Relaxed structures from a DFT study of Si on Al's site next to a vacancy of Al in Al2O3 (C2/m)

They can include metastable forms and reference structures, such as a clean host or a free molecule. Learned potentials proposed many of the starting structures, and made any amorphous part.

A periodic cell (Al74O114Si, charge -2), relaxed in HSE06:
189
Lattice="1.3653 11.6324 -5.4461 -10.4372 5.8162 -5.4461 3.1706 7.2702 10.8922" pbc="T T T"
Al -8.444 17.428 -9.324
O -8.03 11.594 -7.577
O -8.014 14.512 -7.578
O -8.035 17.438 -7.596
Al -5.176 13.073 -7.049
Al -5.193 15.992 -7.045
O -4.241 11.626 -6.762
O -4.267 14.541 -6.766
Al -8.325 10.132 -6.461
Al -8.317 15.984 -6.455
Al -8.323 13.058 -6.446
Al -2.418 14.528 -6.434
O -6.488 10.172 -5.806
O -6.492 13.076 -5.816
O -6.502 16.004 -5.817
O -6.494 18.911 -5.812
O -0.702 11.623 -5.675
O -8.474 8.708 -5.073
O -2.622 10.111 -5.059
O -8.48 11.624 -5.08
O -2.623 13.144 -5.088
O -8.473 14.531 -5.074
O -2.581 16.006 -5.075
Al -0.761 10.221 -4.484
Al -0.762 13.017 -4.483
Al -6.641 5.815 -4.427
Al -6.64 8.727 -4.442
Al -6.651 11.636 -4.445
Al -6.657 14.551 -4.437
Al -6.651 17.477 -4.445
Al -6.649 20.403 -4.431
O 1.102 10.135 -4.158
O 1.1 13.086 -4.163
O -4.817 8.724 -4.104
O -4.823 11.637 -4.129
O -4.831 14.582 -4.135
O -4.807 17.498 -4.125
Al -3.902 13.112 -3.868
Al -3.866 7.279 -3.826
Al -3.883 10.188 -3.816
Al -3.879 16.029 -3.828
O -6.944 4.354 -3.304
O -6.949 7.276 -3.303
O -1.035 8.707 -3.324
O -6.964 10.18 -3.309
O -1.066 11.614 -3.251
O -6.939 13.096 -3.296
O -1.033 14.524 -3.337
O -6.96 16.023 -3.314
O -6.945 18.941 -3.315
O -3.471 13.105 -2.195
O -3.49 4.368 -2.121
O -3.483 7.28 -2.117
O -3.505 10.194 -2.109
O -3.503 16.011 -2.122
O -3.502 18.931 -2.126
Al -0.645 5.733 -1.609
Al -6.56 7.274 -1.6
Al -0.659 8.689 -1.618
Al -6.555 10.189 -1.604
Al -0.635 11.607 -1.578
Al -6.53 13.106 -1.568
Al -0.654 14.53 -1.629
Al -6.552 16.036 -1.606
Al -0.671 17.44 -1.619
Al -6.551 18.994 -1.605
Al -6.577 21.998 -1.636
O 0.263 4.248 -1.338
O -5.632 5.818 -1.311
O 0.27 7.22 -1.32
O -5.637 8.727 -1.305
O 0.294 10.136 -1.31
O -5.637 11.633 -1.283
O 0.286 13.081 -1.317
O -5.639 14.583 -1.287
O 0.28 15.995 -1.342
O -5.644 17.509 -1.318
O -5.645 20.478 -1.335
Al -3.787 5.82 -0.987
Al -3.794 8.754 -0.976
Al -3.775 11.701 -0.963
Al 2.114 13.083 -1.001
Al -3.776 14.497 -0.962
Al -3.803 17.451 -0.986
Al -3.802 20.39 -1.008
O -1.951 2.888 -0.387
O -1.952 5.803 -0.373
O -1.956 8.712 -0.371
O -7.866 10.194 -0.372
O -1.914 11.574 -0.358
O -7.893 13.093 -0.42
O -1.915 14.607 -0.387
O -1.965 17.465 -0.376
O -3.836 13.095 0.23
O -3.951 7.282 0.374
O -3.952 10.198 0.387
O 1.955 11.642 0.371
O 1.951 14.546 0.361
O -3.952 15.983 0.378
O -3.955 18.898 0.367
O -3.94 21.813 0.376
Al -2.108 4.332 0.977
Al -2.115 7.266 0.987
Al -2.12 10.19 0.989
Al -8.046 11.639 0.956
Al -2.202 13.086 1
Al -2.115 15.986 0.982
Al -2.117 18.9 0.991
O -0.266 4.359 1.305
O -0.271 7.268 1.311
O -6.166 8.838 1.338
O -0.27 10.177 1.32
O -0.296 13.092 1.317
O -0.27 16.004 1.311
O -6.159 17.327 1.335
O -0.273 18.907 1.309
O -6.16 20.296 1.318
O -6.283 11.759 1.493
O -6.28 14.411 1.491
Al 0.652 2.897 1.604
Al 0.657 5.812 1.6
Al -5.258 7.353 1.61
Al 0.656 8.726 1.599
Al -5.233 10.36 1.641
Al 0.639 11.645 1.603
Al 0.644 14.54 1.606
Al -5.227 15.806 1.637
Al 0.657 17.451 1.615
Al -5.253 18.811 1.605
Al -5.251 21.769 1.607
O -2.419 5.806 2.117
O -2.413 8.718 2.122
O -2.412 11.623 2.142
O -2.41 14.552 2.133
O 3.4 16.023 2.118
O -2.407 17.453 2.128
O -2.419 20.353 2.136
Si -6.585 13.086 2.723
O 1.061 2.906 3.309
O 1.046 5.81 3.304
O 1.041 8.732 3.304
O -4.77 10.197 3.333
O 1.052 11.636 3.31
O -4.962 13.083 3.346
O 1.04 14.536 3.318
O -4.767 15.966 3.329
O 1.043 17.437 3.314
O 1.046 20.366 3.305
Al -2.041 8.723 3.831
Al -2.027 11.63 3.837
Al -2.024 14.538 3.831
Al -2.011 17.448 3.84
O -6.889 11.761 3.956
O -6.887 14.414 3.953
O -1.105 7.267 4.11
O -1.099 10.172 4.13
O -1.094 13.082 4.137
O -1.097 15.985 4.136
Al 0.738 4.359 4.442
Al 0.738 7.271 4.427
Al 0.74 10.183 4.44
Al 0.835 18.902 4.447
Al -5.126 11.631 4.492
Al 0.75 13.089 4.455
Al -5.123 14.533 4.49
Al 0.749 16.003 4.465
O -3.324 8.725 5.088
O 2.573 10.176 5.07
O -3.307 11.642 5.096
O 2.588 13.091 5.079
O -3.306 14.52 5.093
O 2.585 16.006 5.068
O 0.574 5.836 5.799
O 0.575 8.714 5.797
O 0.592 11.632 5.804
O 0.598 14.524 5.823
O -5.276 13.079 5.866
Al 2.394 8.725 6.4
Al 2.437 14.537 6.433
Al -3.472 10.174 6.453
Al 2.435 11.599 6.455
O -1.633 10.184 6.763
O -1.627 13.089 6.783
Al -0.705 8.726 7.055
Al -0.691 11.633 7.062
O 2.23 7.273 7.547
O 2.038 10.159 7.559
O 2.135 13.057 7.573
Al 2.501 9.996 9.251

A periodic cell (Al74O114Si, charge -2), relaxed in DD-r2SCAN (33.2% exact exchange):
189
Lattice="1.3586 11.5454 -5.41 -10.3475 5.7727 -5.41 3.1359 7.2159 10.82" pbc="T T T"
Al -8.366 17.298 -9.264
O -7.953 11.507 -7.526
O -7.938 14.403 -7.528
O -7.958 17.308 -7.547
Al -5.131 12.975 -7.001
Al -5.148 15.873 -6.998
O -4.199 11.539 -6.719
O -4.225 14.433 -6.722
Al -8.251 10.056 -6.417
Al -8.249 12.96 -6.403
Al -2.392 14.42 -6.391
Al -8.243 15.865 -6.412
O -6.429 10.096 -5.765
O -6.433 12.978 -5.775
O -6.442 15.884 -5.776
O -6.435 18.77 -5.771
O -0.684 11.536 -5.64
O -2.596 13.043 -5.056
O -8.401 8.643 -5.042
O -2.595 10.038 -5.029
O -8.408 11.536 -5.048
O -8.401 14.422 -5.043
O -2.557 15.886 -5.043
Al -0.75 10.143 -4.455
Al -0.752 12.921 -4.454
Al -6.583 5.772 -4.397
Al -6.583 8.662 -4.413
Al -6.594 11.549 -4.415
Al -6.6 14.441 -4.407
Al -6.594 17.346 -4.416
Al -6.592 20.25 -4.402
O -4.774 8.66 -4.075
O 1.096 10.058 -4.127
O -4.781 11.551 -4.099
O 1.093 12.989 -4.131
O -4.788 14.472 -4.105
O -4.765 17.368 -4.096
Al -3.828 7.225 -3.801
Al -3.843 10.113 -3.791
Al -3.862 13.013 -3.84
Al -3.84 15.909 -3.802
O -6.889 4.322 -3.281
O -6.893 7.222 -3.281
O -1.029 8.642 -3.301
O -6.909 10.104 -3.287
O -6.885 12.998 -3.272
O -1.027 14.416 -3.314
O -6.905 15.903 -3.292
O -6.89 18.799 -3.293
O -1.059 11.527 -3.232
O -3.436 13.007 -2.178
O -3.455 4.336 -2.108
O -3.448 7.226 -2.103
O -3.468 10.118 -2.095
O -3.467 15.892 -2.108
O -3.467 18.79 -2.112
Al -0.641 5.69 -1.598
Al -6.508 7.22 -1.589
Al -0.655 8.624 -1.607
Al -6.504 10.113 -1.593
Al -0.634 11.52 -1.569
Al -6.477 13.008 -1.556
Al -0.653 14.421 -1.618
Al -6.501 15.917 -1.596
Al -0.667 17.309 -1.608
Al -6.5 18.853 -1.594
Al -6.526 21.837 -1.624
O 0.262 4.215 -1.33
O -5.583 5.775 -1.304
O 0.269 7.166 -1.313
O -5.588 8.662 -1.298
O 0.292 10.061 -1.304
O -5.589 11.545 -1.278
O 0.285 12.983 -1.31
O -5.591 14.475 -1.282
O 0.278 15.874 -1.334
O -5.596 17.379 -1.311
O -5.598 20.326 -1.327
Al -3.754 5.777 -0.979
Al -3.761 8.688 -0.97
Al -3.744 11.613 -0.955
Al 2.098 12.985 -0.994
Al -3.746 14.39 -0.954
Al -3.77 17.321 -0.979
Al -3.769 20.238 -1
O -1.934 2.867 -0.381
O -1.934 5.76 -0.368
O -1.938 8.647 -0.366
O -7.801 10.118 -0.367
O -1.899 11.491 -0.353
O -7.827 12.995 -0.413
O -1.9 14.495 -0.38
O -1.947 17.334 -0.371
O -3.811 12.998 0.23
O -3.92 7.228 0.369
O -3.92 10.121 0.382
O 1.937 11.555 0.365
O 1.934 14.437 0.356
O -3.92 15.865 0.373
O -3.924 18.758 0.363
O -3.909 21.651 0.372
Al -7.984 11.552 0.95
Al -2.093 4.3 0.971
Al -2.1 7.212 0.98
Al -2.104 10.114 0.982
Al -2.188 12.989 0.995
Al -2.1 15.867 0.976
Al -2.102 18.759 0.985
O -0.266 4.326 1.299
O -0.271 7.213 1.304
O -6.116 8.774 1.331
O -0.27 10.1 1.313
O -0.297 12.994 1.31
O -0.27 15.884 1.304
O -6.109 17.196 1.328
O -0.273 18.766 1.303
O -6.112 20.143 1.312
O -6.234 11.672 1.486
O -6.232 14.303 1.483
Al 0.65 2.876 1.594
Al 0.654 5.768 1.59
Al -5.213 7.299 1.599
Al 0.652 8.66 1.589
Al -5.187 10.285 1.63
Al 0.635 11.558 1.592
Al 0.64 14.432 1.595
Al -5.181 15.685 1.625
Al 0.654 17.321 1.604
Al -5.208 18.669 1.595
Al -5.206 21.605 1.597
O -2.406 5.763 2.104
O -2.399 8.652 2.108
O -2.398 11.535 2.128
O -2.396 14.444 2.12
O 3.368 15.903 2.104
O -2.394 17.323 2.115
O -2.405 20.201 2.124
Si -6.533 12.988 2.705
O 1.055 2.884 3.287
O 1.039 5.766 3.282
O 1.035 8.667 3.282
O -4.731 10.121 3.311
O 1.045 11.548 3.287
O -4.919 12.985 3.323
O 1.034 14.426 3.295
O -4.728 15.846 3.307
O 1.036 17.305 3.291
O 1.039 20.215 3.282
Al -2.031 8.658 3.805
Al -2.016 11.543 3.812
Al -2.013 14.429 3.806
Al -2 17.318 3.815
O -6.834 11.674 3.928
O -6.832 14.305 3.925
O -1.098 7.212 4.081
O -1.093 10.096 4.101
O -1.087 12.984 4.108
O -1.09 15.865 4.107
Al 0.729 4.326 4.414
Al 0.729 7.216 4.398
Al 0.731 10.106 4.411
Al 0.742 12.99 4.426
Al 0.74 15.883 4.435
Al 0.828 18.76 4.416
Al -5.085 11.544 4.463
Al -5.082 14.424 4.461
O 2.549 10.099 5.039
O 2.565 12.992 5.048
O 2.56 15.884 5.038
O -3.3 8.66 5.057
O -3.283 11.555 5.064
O -3.281 14.412 5.062
O 0.563 5.792 5.758
O 0.564 8.649 5.756
O 0.582 11.544 5.764
O -5.239 12.982 5.824
O 0.588 14.415 5.781
Al 2.367 8.66 6.358
Al -3.449 10.098 6.41
Al 2.409 11.512 6.411
Al 2.411 14.428 6.39
O -1.626 10.108 6.72
O -1.62 12.992 6.74
Al -0.702 8.661 7.009
Al -0.687 11.546 7.015
O 2.201 7.219 7.497
O 2.013 10.083 7.51
O 2.107 12.959 7.523
Al 2.469 9.919 9.191

A periodic cell (Al74O114Si, charge -2), relaxed in r2SCAN:
189
Lattice="1.3651 11.64 -5.4524 -10.4439 5.82 -5.4524 3.1743 7.275 10.9047" pbc="T T T"
Al -8.449 17.44 -9.335
O -8.031 11.603 -7.586
O -8.016 14.522 -7.588
O -8.037 17.45 -7.606
Al -5.181 13.082 -7.056
Al -5.198 16.003 -7.052
O -4.242 11.634 -6.772
O -4.269 14.551 -6.775
Al -8.33 10.14 -6.47
Al -8.328 13.067 -6.455
Al -8.322 15.995 -6.464
Al -2.419 14.537 -6.443
O -6.492 10.179 -5.811
O -6.496 13.085 -5.821
O -6.505 16.014 -5.822
O -6.498 18.923 -5.816
O -0.696 11.631 -5.685
O -8.479 8.715 -5.081
O -2.623 10.12 -5.068
O -8.486 11.631 -5.088
O -2.624 13.151 -5.096
O -8.479 14.54 -5.082
O -2.584 16.016 -5.082
Al -0.761 10.228 -4.49
Al -0.762 13.026 -4.488
Al -6.645 5.819 -4.43
Al -6.645 8.733 -4.445
Al -6.655 11.643 -4.448
Al -6.662 14.56 -4.44
Al -6.657 17.488 -4.449
Al -6.655 20.415 -4.434
O 1.101 10.142 -4.161
O 1.099 13.095 -4.165
O -4.82 8.73 -4.108
O -4.827 11.645 -4.132
O -4.835 14.59 -4.138
O -4.811 17.509 -4.128
Al -3.901 13.12 -3.871
Al -3.867 7.284 -3.831
Al -3.882 10.195 -3.822
Al -3.88 16.038 -3.832
O -6.952 4.357 -3.306
O -6.956 7.281 -3.305
O -1.04 8.714 -3.327
O -6.972 10.187 -3.311
O -1.071 11.622 -3.256
O -6.948 13.104 -3.298
O -1.038 14.533 -3.339
O -6.969 16.033 -3.316
O -6.954 18.952 -3.317
O -3.469 13.113 -2.196
O -3.488 4.371 -2.125
O -3.481 7.285 -2.121
O -3.502 10.201 -2.113
O -3.5 16.021 -2.125
O -3.499 18.943 -2.13
Al -0.647 5.738 -1.611
Al -6.565 7.279 -1.601
Al -0.661 8.696 -1.619
Al -6.56 10.196 -1.605
Al -0.64 11.615 -1.581
Al -6.536 13.115 -1.569
Al -0.658 14.539 -1.63
Al -6.558 16.046 -1.608
Al -0.673 17.451 -1.62
Al -6.557 19.005 -1.606
Al -6.582 22.012 -1.637
O 0.264 4.252 -1.34
O -5.634 5.822 -1.313
O 0.271 7.226 -1.323
O -5.639 8.733 -1.308
O 0.294 10.144 -1.314
O -5.639 11.64 -1.286
O 0.286 13.089 -1.32
O -5.641 14.592 -1.291
O 0.28 16.004 -1.344
O -5.646 17.519 -1.321
O -5.648 20.49 -1.337
Al -3.788 5.824 -0.989
Al -3.795 8.76 -0.98
Al -3.778 11.708 -0.963
Al 2.115 13.091 -1.003
Al -3.78 14.507 -0.962
Al -3.804 17.462 -0.989
Al -3.803 20.402 -1.01
O -1.951 2.891 -0.385
O -1.952 5.808 -0.372
O -1.957 8.718 -0.369
O -7.87 10.2 -0.371
O -1.916 11.583 -0.356
O -7.897 13.101 -0.419
O -1.917 14.615 -0.383
O -1.965 17.476 -0.374
O -3.844 13.104 0.233
O -3.953 7.287 0.372
O -3.954 10.204 0.385
O 1.955 11.65 0.369
O 1.951 14.555 0.359
O -3.954 15.994 0.377
O -3.957 18.911 0.366
O -3.942 21.827 0.376
Al -2.11 4.335 0.98
Al -2.117 7.271 0.99
Al -2.121 10.197 0.991
Al -8.052 11.646 0.958
Al -2.207 13.095 1.004
Al -2.117 15.996 0.985
Al -2.119 18.912 0.994
O -0.267 4.361 1.308
O -0.272 7.272 1.314
O -6.17 8.843 1.341
O -0.272 10.184 1.323
O -0.299 13.101 1.32
O -0.271 16.014 1.314
O -6.162 17.34 1.338
O -0.274 18.919 1.312
O -6.164 20.31 1.321
O -6.285 11.765 1.493
O -6.283 14.422 1.49
Al 0.655 2.899 1.606
Al 0.66 5.815 1.602
Al -5.258 7.356 1.611
Al 0.658 8.732 1.601
Al -5.234 10.366 1.642
Al 0.641 11.653 1.604
Al 0.646 14.549 1.608
Al -5.228 15.818 1.638
Al 0.66 17.462 1.617
Al -5.253 18.825 1.607
Al -5.252 21.784 1.609
O -2.424 5.81 2.122
O -2.417 8.723 2.126
O -2.419 11.63 2.146
O -2.416 14.562 2.137
O 3.4 16.033 2.121
O -2.412 17.465 2.133
O -2.423 20.366 2.141
Si -6.588 13.095 2.727
O 1.066 2.908 3.312
O 1.051 5.813 3.306
O 1.046 8.738 3.306
O -4.769 10.203 3.336
O 1.057 11.643 3.312
O -4.961 13.092 3.349
O 1.046 14.545 3.321
O -4.766 15.977 3.332
O 1.05 17.448 3.316
O 1.052 20.38 3.307
Al -2.043 8.729 3.836
Al -2.029 11.638 3.842
Al -2.026 14.547 3.836
Al -2.012 17.46 3.845
O -6.892 11.767 3.963
O -6.89 14.425 3.96
O -1.103 7.272 4.114
O -1.098 10.179 4.133
O -1.092 13.09 4.141
O -1.095 15.996 4.139
Al 0.739 4.361 4.446
Al 0.74 7.275 4.431
Al 0.742 10.19 4.443
Al 0.841 18.914 4.449
Al -5.126 11.638 4.497
Al 0.753 13.097 4.459
Al -5.123 14.544 4.495
Al 0.751 16.013 4.468
O -3.325 8.73 5.096
O 2.576 10.182 5.078
O -3.307 11.65 5.103
O 2.591 13.099 5.087
O -3.306 14.53 5.101
O 2.588 16.016 5.076
O 0.574 5.84 5.804
O 0.576 8.719 5.802
O 0.593 11.639 5.809
O 0.599 14.534 5.827
O -5.278 13.088 5.872
Al 2.395 8.731 6.408
Al 2.438 14.547 6.442
Al -3.473 10.18 6.462
Al 2.437 11.607 6.464
O -1.633 10.191 6.772
O -1.628 13.098 6.792
Al -0.703 8.732 7.063
Al -0.688 11.641 7.07
O 2.229 7.278 7.557
O 2.038 10.166 7.57
O 2.133 13.067 7.583
Al 2.502 10.004 9.263
